Relaxed structures: amorphous C80H20 at 2.219 g/cm³

A learned potential made each cell by melting and quenching, and DFT then relaxed it at 0 K.

A cell of the glass, at a fixed density (C95H24), relaxed in r2SCAN+rVV10:
119
Lattice="9.5536 0 0 0 9.5536 0 0 0 9.5536" pbc="T T T"
C 6.171 6.019 0.106
C 1.082 9.109 0.101
H 5.943 7.085 0.192
C 2.11 8.11 0.237
H -0.001 6.363 0.278
C 8.836 3.759 0.434
C 5.183 1.821 0.6
C 3.772 5.762 0.705
C 7.511 5.769 0.696
C 7.654 4.312 0.845
H 3.134 4.875 0.846
C 8.368 0.222 0.865
C 3.862 2.162 0.851
C 5.173 5.313 0.937
C 0.039 9.107 1.122
C 1.151 2.528 1.177
H 5.803 1.423 1.383
C 9.388 2.865 1.358
H 7.596 0.205 1.619
C 2.374 7.71 1.597
H 5.723 8.472 1.611
C 6.8 3.65 1.678
C 5.521 4.248 1.769
C 3.289 6.702 1.819
C 3.262 2.276 2.146
C 7.832 6.284 2.124
H 8.905 6.117 2.244
C 1.898 2.015 2.261
C 0.285 8.541 2.445
C 8.716 2.474 2.527
C 7.319 2.727 2.622
C 6.243 8.37 2.556
C 7.459 7.566 2.749
C 1.616 8.198 2.749
C 4.6 4.119 2.847
H 1.257 4.963 2.935
H 3.889 0.324 3.106
C 3.624 6.414 3.149
C 4.643 5.45 3.317
C 1.283 1.528 3.433
C 3.956 2.868 3.356
C 8.644 8.337 3.392
C 4.874 0.608 3.471
C 7.216 6.197 3.525
C 9.437 1.853 3.573
C 5.865 9.108 3.616
H 8.281 9.352 3.574
C 5.122 1.913 3.674
C 6.559 2.348 3.768
H 8.668 4.338 3.796
C 1.092 4.885 4.008
C 5.871 5.877 4.016
C 2.191 8.112 4.106
C 3.159 7.077 4.28
C 9.209 4.951 4.526
C 2.109 0.985 4.601
C 2.968 3.168 4.57
C 8.716 1.857 4.795
C 1.995 4.214 4.824
C 8.187 6.134 4.755
C 8.646 7.689 4.821
C 7.33 2.223 4.915
C 6.364 8.931 4.974
C 2.157 9.193 5.088
C 2.642 2.031 5.388
H 9.169 4.356 5.436
C 5.843 5.937 5.424
H 0.034 7.796 5.357
C 7.511 8.395 5.516
C 3.458 6.563 5.593
H 4.749 2.898 5.707
H 0.707 0.897 5.813
H 4.446 0.071 5.867
C 9.368 1.446 5.927
C 7.172 5.78 5.957
C 5.438 9.244 6.042
C 6.75 2.329 6.221
C 1.597 4.32 6.24
C 4.636 6.106 6.222
C 2.289 6.662 6.432
C 5.42 2.561 6.477
C 2.283 9.073 6.59
C 1.295 5.697 6.658
C 2.384 2.058 6.903
C 7.353 8.443 6.993
C 8.846 1.583 7.162
C 1.593 3.336 7.152
C 5.971 8.933 7.236
C 7.532 2.002 7.325
C 7.287 5.491 7.333
C 0.177 6.153 7.298
H 0.081 7.233 7.35
C 2.33 7.805 7.278
C 1.946 0.635 7.384
H 7.497 7.476 7.44
H 8.127 9.062 7.449
C 4.772 5.976 7.681
C 4.902 2.33 7.753
C 3.515 2.293 7.953
C 8.711 5.42 8.083
C 6.058 5.703 8.156
C 9.295 1 8.355
H 2.853 5.393 8.383
C 0.983 0.385 8.519
C 1.031 3.524 8.468
C 5.266 8.889 8.524
H 4.415 0.01 8.558
C 7.09 1.707 8.614
C 3.53 6.182 8.735
C 2.637 7.475 8.655
H 4.849 7.898 8.661
C 9.381 4.166 8.763
C 5.74 1.984 8.888
H 8.327 7.36 9.074
C 8.201 0.974 9.269
C 3.038 2.396 9.261
C 8.576 6.332 9.34
H 5.928 9.092 9.363
C 1.714 2.821 9.494

A cell of the glass, at a fixed density (C95H24), relaxed in r2SCAN+rVV10:
119
Lattice="9.5536 0 0 0 9.5536 0 0 0 9.5536" pbc="T T T"
C 1.209 5.618 0.039
C 4.352 2.471 0.139
H 0.386 1.115 0.15
C 4.175 7.719 0.215
C 9.061 1.731 0.272
C 2.003 2.938 0.298
C 5.348 1.535 0.389
C 6.594 8.162 0.411
C 6.679 1.914 0.466
H 5.025 0.551 0.708
C 3.104 6.948 0.749
H 7.698 5.627 0.793
C 5.455 7.53 0.798
C 3.156 2.347 0.851
C 9.194 2.778 1.21
C 1.021 3.443 1.225
C 1.305 4.866 1.232
C 7.823 8.171 1.231
H 9.296 5.526 1.281
H 8.294 9.149 1.268
C 6.822 3.018 1.385
H 6.391 5.879 1.481
C 8.056 3.457 1.698
C 8.318 5.781 1.672
H 0.896 7.86 1.671
C 3.204 6.118 1.84
C 5.588 6.493 1.819
C 8.499 7.222 1.94
C 2.901 1.629 1.985
C 4.469 5.576 2.106
C 1.533 1.354 2.349
C 0.666 2.519 2.35
C 4.589 4.241 2.35
C 1.98 5.515 2.401
C 5.869 3.473 2.529
H 3.687 3.7 2.575
C 0.31 7.591 2.555
C 3.714 0.697 2.663
C 8.153 4.58 2.653
H 5.946 6.989 2.724
C 1.488 0.122 2.922
H 2.286 4.738 3.099
C 2.832 9.223 3.086
C 4.966 0.85 3.2
H 6.321 5.497 3.154
C 6.716 4.53 3.313
C 1.145 6.508 3.276
C 5.556 2.233 3.511
C 0.418 8.839 3.489
H 9.045 9.398 3.544
C 0.452 3.223 3.636
C 9.307 4.412 3.574
C 5.419 9.229 3.841
C 3.2 8.144 3.854
H 4.728 2.668 4.099
C 4.553 8.135 4.204
C 0.351 5.56 4.269
C 6.764 9.179 4.266
C 2.05 7.3 4.364
C 6.664 2.083 4.495
C 7.344 7.928 4.509
H 8.403 7.814 4.578
C 7.297 0.848 4.729
H 1.731 1.904 4.733
C 1.308 2.902 4.711
C 6.734 4.447 4.77
H 9.139 6.153 4.774
C 1 8.329 4.833
C 6.53 6.913 4.938
C 5.165 7.223 5.102
C 1.439 5.21 5.225
C 6.99 3.178 5.258
C 2.346 6.228 5.371
H 1.473 9.131 5.4
C 6.935 5.599 5.501
H 0.294 7.845 5.513
C 1.744 3.878 5.607
C 8.326 0.824 5.654
H 8.916 9.49 5.775
H 3.097 1.3 5.98
C 3.411 6.054 6.272
C 4.634 6.729 6.309
C 8.571 1.872 6.496
C 7.676 3.04 6.549
C 2.713 3.762 6.637
H 6.686 8.191 6.602
H 5.414 1.35 6.727
C 7.685 5.509 6.713
C 3.467 4.854 6.986
C 3.226 1.228 7.069
C 8.28 4.299 7.062
C 4.687 0.754 7.275
C 0.141 1.884 7.296
H 6.897 2.795 7.312
C 5.516 6.614 7.444
C 7.9 6.656 7.5
C 6.71 7.6 7.513
C 2.13 0.349 7.637
C 0.732 0.597 7.632
C 3.016 2.692 7.625
C 0.49 3.004 8.028
C 9.321 4.259 7.977
C 4.445 4.541 8.009
C 9.253 9.238 8.116
C 9.082 6.691 8.242
C 5.075 9.351 8.163
C 5.4 5.54 8.308
C 2.58 8.797 8.338
C 0.21 7.957 8.387
C 7.846 0.145 8.5
C 1.826 2.906 8.534
C 4.174 3.263 8.469
C 0.208 5.468 8.557
C 6.581 8.782 8.551
C 1.595 7.854 8.675
C 3.955 8.612 8.75
H 6.13 5.365 9.089
C 7.822 1.244 9.407
C 1.934 6.804 9.527

A cell of the glass, at a fixed density (C91H22), relaxed in r2SCAN+rVV10:
113
Lattice="9.4148 0 0 0 9.4148 0 0 0 9.4148" pbc="T T T"
C 5.966 3.54 0.011
H 1.014 0.14 0.334
C 7.357 0.28 0.336
C 4.892 4.463 0.266
C 0.523 5.685 0.306
C 4.7 7.737 0.345
C 4.374 9.126 0.302
C 7.633 1.735 0.372
C 8.463 7.607 0.453
C 1.533 3.53 0.567
C 6.439 2.503 0.761
C 1.548 4.828 0.811
H 2.303 2.89 0.979
C 0.139 6.874 0.975
H 5.463 7.423 1.048
H 4.224 4.404 1.105
C 8.067 8.819 1.145
H 2.365 5.267 1.336
C 4.787 0.603 1.44
C 5.534 1.86 1.693
C 0.869 7.404 2.06
C 8.888 9.35 2.202
H 7.857 4.217 2.285
C 0.702 8.741 2.423
C 4.229 0.218 2.585
C 1.862 0.07 2.838
C 5.274 2.582 2.817
C 3.133 8.75 2.833
C 1.597 6.46 2.9
C 8.668 1.137 3.028
C 1.71 1.484 2.965
C 2.974 6.252 3.033
C 5.87 3.841 3.135
C 3.677 7.467 3.096
C 0.354 2.065 3.171
C 7.321 4.393 3.227
C 3.5 4.928 3.238
C 2.53 3.906 3.349
C 4.951 4.871 3.259
C 5.68 6.084 3.307
C 7.055 5.82 3.442
C 5.08 7.331 3.45
C 2.751 2.446 3.56
C 1.207 4.28 3.681
C 0.821 5.639 3.685
C 4.219 2.163 3.842
C 0.175 3.314 3.813
C 4.533 0.754 3.86
C 7.883 6.687 4.092
C 5.891 8.233 4.116
C 7.862 0.925 4.152
C 8.299 3.92 4.429
C 7.264 7.926 4.361
H 2.319 2.299 4.563
C 8.131 8.97 4.605
C 5.302 0.024 4.667
C 9.263 6.265 4.67
H 4.492 2.655 4.779
H 2.51 5.452 5.101
C 7.382 1.756 5.189
C 9.407 8.793 5.184
C 7.467 3.079 5.267
H 0.159 1.509 5.365
C 0.54 7.491 5.396
C 0.646 0.58 5.568
H 3.042 2.929 5.592
C 8.863 5.046 5.609
H 6.018 5.837 5.626
C 5.556 0.419 6.026
H 0.388 3.131 6.046
H 6.858 3.587 5.995
H 3.867 5.059 6.098
C 2.811 5.342 6.124
C 1.679 7.53 6.241
C 6.684 1.097 6.298
C 1.757 0.588 6.369
C 0.501 4.105 6.517
C 2.806 3.011 6.63
C 7.944 5.741 6.627
C 6.493 6.047 6.581
H 5.252 7.817 6.648
H 4.839 0.186 6.803
C 2.015 4.273 6.816
C 2.604 6.601 6.785
C 2.093 8.769 6.825
H 5.25 4.406 6.992
C 6.196 7.444 6.989
H 3.778 3.196 7.1
C 2.276 1.721 7.158
C 7.167 1.072 7.605
C 5.848 5.074 7.645
C 9.36 3.972 7.948
H 2.092 4.538 7.87
C 8.455 6.161 7.867
C 3.292 7.173 7.884
C 2.962 8.542 7.893
C 7.921 3.494 8.026
C 6.914 8.033 7.974
H 0.145 9.4 8.21
C 7.93 2.062 8.311
C 6.728 4.083 8.315
C 1.517 1.746 8.424
C 6.93 9.388 8.44
C 2.991 1.454 8.498
C 9.361 5.337 8.531
C 7.925 7.25 8.616
C 3.455 0.098 8.749
H 3.659 2.254 8.802
C 4.907 5.477 8.778
C 0.564 0.692 8.931
C 0.681 2.931 8.943
C 4.229 6.767 8.857
C 9.059 1.843 9.263

A cell of the glass, at a fixed density (C94H24), relaxed in r2SCAN+rVV10:
118
Lattice="9.5207 0 0 0 9.5207 0 0 0 9.5207" pbc="T T T"
C 7.937 8.197 0.018
C 0.978 7.691 0.154
C 6.767 4.351 0.251
C 0.83 4.132 0.414
C 1.767 1.918 0.59
C 9.006 4.385 0.589
C 4.863 7.893 0.57
H 3.715 3.044 0.68
C 9.225 8.053 0.743
C 5.239 6.532 0.755
C 3.988 0.963 0.902
H 1.75 7.641 0.922
C 7.065 8.603 0.994
C 5.689 8.888 1.042
H 8.602 1.595 1.087
C 3.226 2.201 1.185
H 2.73 4.512 1.308
C 1.661 4.63 1.353
C 7.038 5.182 1.381
C 5.208 0.613 1.481
H 6.62 2.2 1.625
C 8.452 5.127 1.651
C 6.224 6.229 1.69
C 0.956 1.952 1.906
C 9.166 1.755 1.996
C 9.128 8.519 2.04
C 7.765 8.933 2.151
C 6.206 1.416 2.288
H 3.558 7.437 2.271
C 1.129 5.275 2.465
H 6.48 6.919 2.48
C 9.283 5.581 2.622
C 7.377 0.56 2.668
C 3.227 2.439 2.759
C 1.769 2.134 3.141
C 3.062 7.871 3.125
H 2.849 8.931 3.079
H 3.827 1.624 3.178
C 8.437 1.348 3.292
C 3.957 3.711 3.303
C 0.3 8.753 3.276
C 2.093 5.637 3.373
C 3.378 5.017 3.55
H 8.933 6.084 3.509
C 6.094 2.22 3.665
C 5.296 3.535 3.759
C 7.604 2.406 3.891
C 2.019 7.016 3.886
C 9.466 0.475 4.09
C 1.305 1.21 4.24
C 4.125 6.005 4.219
C 0.823 7.848 4.174
C 5.999 4.601 4.41
C 8.204 3.446 4.51
C 3.377 7.248 4.468
H 6.713 7.607 4.505
C 1.27 2.645 4.626
C 5.411 5.872 4.602
H 6.785 0.454 4.682
H 2.05 0.599 4.73
C 6.037 1.236 4.813
C 0.048 3.485 4.834
C 7.35 4.508 4.876
C 6.082 7.084 5.262
C 2.316 3.268 5.548
C 0.447 4.594 5.548
C 0.194 8.113 5.478
C 9.214 9.397 5.512
C 3.811 8.051 5.607
C 7.824 5.525 5.664
C 5.252 0.975 5.91
C 1.772 4.527 5.922
C 9.189 5.693 5.877
C 5.13 8.07 5.85
C 3.95 1.497 6.205
C 3.485 2.882 6.154
C 6.98 6.485 6.277
C 0.329 6.886 6.31
C 2.927 8.761 6.52
H 4.413 5.802 6.56
C 2.964 0.6 6.701
C 9.012 0.746 6.675
C 2.305 5.536 6.671
C 5.613 9.201 6.697
C 1.578 6.717 6.883
H 6.146 4.059 6.987
C 4.002 3.829 7.25
C 3.657 5.305 7.166
C 0.534 1.53 7.303
C 7.796 0.746 7.395
C 6.943 9.109 7.38
C 1.907 1.118 7.579
C 7.293 6.76 7.565
C 2.217 7.897 7.554
H 4.938 9.239 7.565
C 5.417 3.706 7.728
H 5.614 2.653 7.864
H 3.462 3.44 8.121
H 7.892 6.006 8.07
H 0.352 8.911 8.081
C 0.168 2.498 8.218
C 7.349 8.043 8.161
C 7.458 1.725 8.272
C 3.288 7.393 8.435
C 8.345 2.748 8.524
H 2.098 3.256 8.458
C 3.662 5.962 8.518
C 1.29 8.684 8.565
H 6.552 1.623 8.856
C 2.037 0.585 9.009
C 5.605 4.476 9.01
C 1.252 3.018 9.093
H 2.802 5.506 9.054
H 0.902 6.698 9.215
C 4.845 5.603 9.307
C 3.789 8.313 9.321
C 8.003 3.789 9.376
C 3.361 0.134 9.495

A cell of the glass, at a fixed density (C95H24), relaxed in r2SCAN+rVV10:
119
Lattice="9.5536 0 0 0 9.5536 0 0 0 9.5536" pbc="T T T"
C 7.9 3.552 0.055
C 1.099 4.36 0.348
C 7.103 6.921 0.323
C 4.884 0.092 0.404
C 6.936 1.359 0.365
C 5.68 6.707 0.441
C 2.533 4.836 0.503
C 8.884 8.623 0.646
C 2.494 8.933 0.59
C 1.999 0.892 0.812
C 3.489 3.599 0.769
H 4.49 4.006 0.929
C 7.606 8.06 0.981
C 9.061 0.405 1.068
C 0.665 1.108 1.43
C 8.456 3.696 1.417
C 0.286 4.294 1.433
H 2.678 1.391 1.471
H 2.675 8.43 1.54
C 7.834 1.117 1.552
C 4.67 0.566 1.749
H 3.162 3.173 1.72
C 2.797 5.62 1.75
C 5.128 6.89 1.706
H 6.464 4.608 1.879
H 3.682 0.511 2.132
C 6.886 8.514 2.068
C 8.401 2.34 2.214
C 7.503 4.58 2.187
C 3.918 6.32 2.232
C 7.012 0.335 2.599
C 0.245 1.91 2.571
C 5.901 7.704 2.607
C 5.593 0.942 2.661
C 0.713 4.748 2.73
C 2.019 5.234 2.884
H 2.978 1.531 3.07
H 7.767 2.57 3.054
H 9.433 8.751 3.051
C 7.934 5.145 3.315
H 2.068 8.244 3.571
C 9.305 4.947 3.744
C 3.841 6.287 3.682
C 5.394 1.629 3.942
C 0.593 2.209 3.919
C 3.055 2.201 3.899
H 7.244 5.669 3.963
C 5.645 7.838 3.998
C 0.22 9.108 4.017
C 7.32 0.28 4.124
C 2.73 5.527 4.074
C 1.491 8.755 4.342
C 1.828 2.59 4.444
C 4.291 2.391 4.457
C 4.667 7.005 4.534
H 8.091 2.432 4.557
C 6.442 1.311 4.741
H 5.82 4.413 4.738
C 6.593 8.631 4.739
C 8.717 0.362 4.791
C 8.998 1.953 4.919
H 8.346 6.912 4.89
C 0.034 5.225 5.102
H 4.148 9.294 5.127
C 2.497 4.932 5.342
C 1.893 3.483 5.55
C 8.951 6.349 5.578
C 2.086 8.895 5.656
H 6.544 1.568 5.787
C 4.447 3.105 5.799
C 5.61 4.259 5.798
C 1.096 4.658 5.96
C 4.552 6.823 5.979
C 7.142 8.442 5.979
C 8.419 9.066 6.04
C 3.558 9.162 6.029
C 3.185 3.888 6.149
C 9.064 2.442 6.342
H 7.454 5.061 6.338
C 5.094 5.622 6.474
H 1.115 1.125 6.585
C 6.928 4.144 6.65
C 9.378 6.956 6.743
H 6.839 7.707 6.714
C 9.419 8.381 6.66
C 1.267 8.758 6.714
C 4.12 7.902 6.812
C 3.667 0.816 6.954
C 4.325 2.03 6.953
C 8.167 3.232 6.994
C 0.656 1.953 7.088
H 3.136 4.091 7.217
C 0.924 4.923 7.436
C 5.418 5.641 7.817
C 0.428 6.129 7.761
C 6.376 4.504 8.062
C 1.649 9.155 8.053
C 2.936 0.47 8.206
C 1.205 2.437 8.217
C 4.234 7.814 8.236
H 6.17 0.137 8.278
H 0.817 0.249 8.341
C 4.504 2.661 8.288
C 8.684 3.733 8.346
C 0.669 3.85 8.53
C 5.808 3.235 8.625
C 4.994 6.657 8.699
C 7.666 4.791 8.795
H 2.137 7.236 8.946
C 2.362 1.697 8.968
C 9.341 6.582 9.018
H 2.87 5.322 9.135
C 3.508 2.643 9.203
C 8.015 6.141 9.17
C 1.613 8.158 9.205
C 3.748 9.049 9.19
C 6.048 0.384 9.338
C 6.77 2.639 9.43
C 0.233 7.786 9.552

A cell of the glass, at a fixed density (C91H22), relaxed in r2SCAN+rVV10:
113
Lattice="9.4148 0 0 0 9.4148 0 0 0 9.4148" pbc="T T T"
C 4.819 1.564 0.038
H 8.307 0.158 0.124
C 3.683 0.719 0.152
H 6.201 4.195 0.205
C 8.496 2.037 0.265
C 1.658 2.078 0.257
C 1.612 7.82 0.365
C 3.011 5.66 0.546
H 6.082 6.453 0.485
C 2.341 0.873 0.59
C 6.408 3.208 0.638
C 0.46 5.69 0.625
H 4.601 8.291 0.561
C 2.294 3.329 0.655
C 8.737 8.761 0.7
H 0.282 4.635 0.786
C 1.647 6.333 0.806
C 5.142 2.531 0.925
H 7.889 8.232 1.129
H 8.412 1.801 1.314
C 1.713 9.093 1.32
H 6.964 3.4 1.549
C 6.093 6.334 1.56
H 4.535 2.793 1.784
C 0.277 9.28 1.752
C 3.724 5.482 1.877
H 0.045 0.887 1.999
H 8.198 6.557 2.031
C 2.171 3.619 2.084
H 0.667 2.17 2.319
C 4.949 5.874 2.326
C 7.18 6.439 2.352
H 3.191 7.976 2.37
H 8.112 3.981 2.614
C 2.89 4.655 2.726
C 2.491 8.746 2.699
H 3.679 1.171 2.809
C 1.269 2.887 2.834
C 0.229 8.55 3.012
H 7.592 8.781 3.431
C 3.443 0.343 3.492
H 5.644 1.696 3.5
C 1.419 8.122 3.546
C 7.75 3.808 3.622
H 4.384 7.806 3.593
C 5.393 5.902 3.71
C 8.537 8.348 3.732
C 4.593 8.843 3.727
C 6.83 6.164 3.761
C 2.703 4.886 4.092
C 1.053 3.064 4.179
C 8.055 2.569 4.322
C 7.258 4.846 4.299
C 5.651 9.207 4.421
C 5.782 1.294 4.516
C 9.333 2.262 4.722
C 1.422 7.294 4.687
C 8.57 7.38 4.711
C 1.778 4.1 4.8
C 3.361 6.004 4.827
C 3.309 1.125 4.922
C 7.15 1.631 4.949
C 4.739 6.18 4.858
C 7.21 7.088 4.953
C 0.245 6.621 5.136
C 4.575 1.709 5.319
C 2.679 7.067 5.346
C 6.301 8.248 5.344
C 9.256 1.116 5.621
C 7.838 0.783 5.779
C 2.273 1.297 5.847
C 7.107 4.906 5.795
C 5.428 7.055 5.925
C 0.18 5.364 5.962
C 0.998 0.54 6.086
H 6.43 4.135 6.124
C 1.422 4.512 6.191
C 6.78 6.342 6.213
C 8.462 4.633 6.32
C 4.782 2.406 6.503
C 3.15 7.79 6.477
C 7.1 9.084 6.493
H 2.251 5.098 6.6
H 5.068 4.713 6.722
C 2.408 2.35 6.84
C 4.531 7.438 7.037
C 1.302 3.294 7.08
C 1.04 8.954 7.123
C 3.634 2.828 7.222
C 6.006 2.425 7.319
C 8.421 3.604 7.287
C 8.026 8.181 7.264
C 7.519 6.892 7.438
C 2.307 8.305 7.43
C 4.537 4.942 7.618
C 6.023 0.051 7.671
C 7.238 2.955 7.697
C 9.336 8.446 7.8
C 0.221 3.076 7.858
C 4.978 8.639 7.906
C 4.319 6.287 7.959
C 3.69 3.988 8.11
C 5.982 1.377 8.445
C 7.953 6.089 8.516
H 7.559 5.096 8.641
C 2.791 7.908 8.821
C 3.464 6.59 8.924
C 7.201 2.321 9.048
C 0.281 2.272 9.076
C 4.047 8.763 9.14
C 0.156 7.865 9.161
C 2.895 4.274 9.277
C 9.006 6.486 9.277
